Relaxed crystal structures

NaZn4Sb3 (P-6m2), relaxed in r2SCAN+rVV10:
{"group": "P-6m2", "cell": {"a": 4.396, "c": 11.758}, "sites": [["Na", "1f", "2/3", "1/3", 0.5], ["Zn", "2h", "1/3", "2/3", 0.1047], ["Zn", "2g", 0, 0, 0.262], ["Sb", "1a", 0, 0, 0], ["Sb", "2h", "1/3", "2/3", 0.3243]]}

CsCd2Zn2Sb3 (P63/mmc), relaxed in r2SCAN+rVV10:
{"group": "P6_3/mmc", "cell": {"a": 4.532, "c": 27.554}, "sites": [["Cs", "2d", "1/3", "2/3", 0.75], ["Cd", "4f", "1/3", "2/3", 0.0463], ["Zn", "4e", 0, 0, 0.1338], ["Sb", "2a", 0, 0, 0], ["Sb", "4f", "1/3", "2/3", 0.1484]]}

KCd2Zn2Sb3 (P63/mmc), relaxed in r2SCAN+rVV10:
{"group": "P6_3/mmc", "cell": {"a": 4.514, "c": 26.237}, "sites": [["K", "2d", "1/3", "2/3", 0.75], ["Cd", "4f", "1/3", "2/3", 0.0491], ["Zn", "4e", 0, 0, 0.1425], ["Sb", "2a", 0, 0, 0], ["Sb", "4f", "1/3", "2/3", 0.1567]]}

CsHg2Zn2Sb3 (P63/mmc), relaxed in r2SCAN+rVV10:
{"group": "P6_3/mmc", "cell": {"a": 4.489, "c": 28.372}, "sites": [["Cs", "2d", "1/3", "2/3", 0.75], ["Hg", "4f", "1/3", "2/3", 0.0495], ["Zn", "4e", 0, 0, 0.1388], ["Sb", "2a", 0, 0, 0], ["Sb", "4f", "1/3", "2/3", 0.1496]]}

RbCd2Zn2Sb3 (P63/mmc), relaxed in r2SCAN+rVV10:
{"group": "P6_3/mmc", "cell": {"a": 4.524, "c": 26.81}, "sites": [["Rb", "2d", "1/3", "2/3", 0.75], ["Cd", "4f", "1/3", "2/3", 0.0478], ["Zn", "4e", 0, 0, 0.1384], ["Sb", "2a", 0, 0, 0], ["Sb", "4f", "1/3", "2/3", 0.1528]]}

Cd2Zn2TlAs3 (P63/mmc), relaxed in r2SCAN+rVV10:
{"group": "P6_3/mmc", "cell": {"a": 4.188, "c": 25.256}, "sites": [["Tl", "2d", "1/3", "2/3", 0.75], ["Cd", "4f", "1/3", "2/3", 0.0506], ["Zn", "4e", 0, 0, 0.1451], ["As", "2a", 0, 0, 0], ["As", "4f", "1/3", "2/3", 0.1564]]}

RbZn4As3 (P63/mmc), relaxed in r2SCAN+rVV10:
{"group": "P6_3/mmc", "cell": {"a": 4.147, "c": 23.784}, "sites": [["Rb", "2d", "1/3", "2/3", 0.75], ["Zn", "4f", "1/3", "2/3", 0.0442], ["Zn", "4e", 0, 0, 0.1236], ["As", "2a", 0, 0, 0], ["As", "4f", "1/3", "2/3", 0.1461]]}

RbCd2Zn2Sb3 (P4mm), relaxed in r2SCAN+rVV10:
{"group": "P4mm", "cell": {"a": 4.546, "c": 11.071}, "sites": [["Rb", "1a", 0, 0, 0], ["Sb", "1b", 0.5, 0.5, 0.1961], ["Zn", "2c", 0.5, 0, 0.3275], ["Sb", "1a", 0, 0, 0.4757], ["Cd", "2c", 0.5, 0, 0.6525], ["Sb", "1b", 0.5, 0.5, 0.8083]]}

RbCd2Zn2Sb3 (R-3m), relaxed in r2SCAN+rVV10:
{"group": "R-3m", "cell": {"a": 4.528, "c": 40.132}, "sites": [["Rb", "3a", 0, 0, 0], ["Sb", "3b", 0, 0, 0.5], ["Sb", "6c", 0, 0, 0.2687], ["Cd", "6c", 0, 0, 0.1985], ["Zn", "6c", 0, 0, 0.4074]]}
